Relaxed crystal structures

Sc2Ni3Si4 (Cmce), relaxed in r2SCAN:
{"group": "Cmce", "cell": {"a": 5.164, "b": 13.71, "c": 6.825}, "sites": [["Sc", "8f", 0, 0.1052, 0.4017], ["Ni", "4a", 0, 0, 0], ["Ni", "8e", 0.25, 0.2677, 0.25], ["Si", "8e", 0.25, 0.4355, 0.25], ["Si", "8f", 0, 0.1791, 0.0191]]}

La2Ni4AlSi3 (P-4m2), relaxed in r2SCAN:
{"group": "P-4m2", "cell": {"a": 4.09, "c": 9.792}, "sites": [["La", "2g", 0, 0.5, 0.247], ["Ni", "1a", 0, 0, 0], ["Ni", "1b", 0.5, 0.5, 0], ["Ni", "2g", 0, 0.5, 0.6322], ["Al", "1c", 0.5, 0.5, 0.5], ["Si", "1d", 0, 0, 0.5], ["Si", "2g", 0, 0.5, 0.8803]]}

Ni4Au2Si7 (C2/m), relaxed in r2SCAN:
{"group": "C2/m", "cell": {"a": 12.775, "b": 3.757, "c": 7.938, "beta": 109.98}, "sites": [["Ni", "4i", 0.1552, 0, 0.588], ["Ni", "4i", 0.4943, 0, 0.8318], ["Au", "4i", 0.3066, 0, 0.9067], ["Si", "2a", 0, 0, 0], ["Si", "4i", 0.0051, 0, 0.3353], ["Si", "4i", 0.3345, 0, 0.5755], ["Si", "4i", 0.3468, 0, 0.2421]]}

Ni4Au2Si7 (P-4m2), relaxed in r2SCAN:
{"group": "P-4m2", "cell": {"a": 3.656, "c": 13.861}, "sites": [["Si", "1a", 0, 0, 0], ["Si", "1b", 0.5, 0.5, 0], ["Ni", "2g", 0, 0.5, 0.1006], ["Si", "2e", 0, 0, 0.2054], ["Si", "2f", 0.5, 0.5, 0.2055], ["Ni", "2g", 0, 0.5, 0.6978], ["Au", "2g", 0, 0.5, 0.3871], ["Si", "1d", 0, 0, 0.5]]}

Sc2Ni2Si3 (Cmcm), relaxed in r2SCAN:
{"group": "Cmcm", "cell": {"a": 3.865, "b": 16.506, "c": 6.427}, "sites": [["Sc", "4c", 0, 0.051, 0.25], ["Sc", "4c", 0, 0.8429, 0.25], ["Ni", "8f", 0, 0.3038, 0.553], ["Si", "4c", 0, 0.2238, 0.25], ["Si", "8f", 0, 0.4347, 0.0653]]}

La2Ni4AlSi3 (P4mm), relaxed in r2SCAN:
{"group": "P4mm", "cell": {"a": 4.122, "c": 9.833}, "sites": [["La", "1a", 0, 0, 0], ["La", "1b", 0.5, 0.5, 0.5088], ["Ni", "2c", 0.5, 0, 0.2426], ["Ni", "2c", 0.5, 0, 0.7549], ["Al", "1a", 0, 0, 0.3646], ["Si", "1a", 0, 0, 0.6445], ["Si", "1b", 0.5, 0.5, 0.8671], ["Si", "1b", 0.5, 0.5, 0.1374]]}
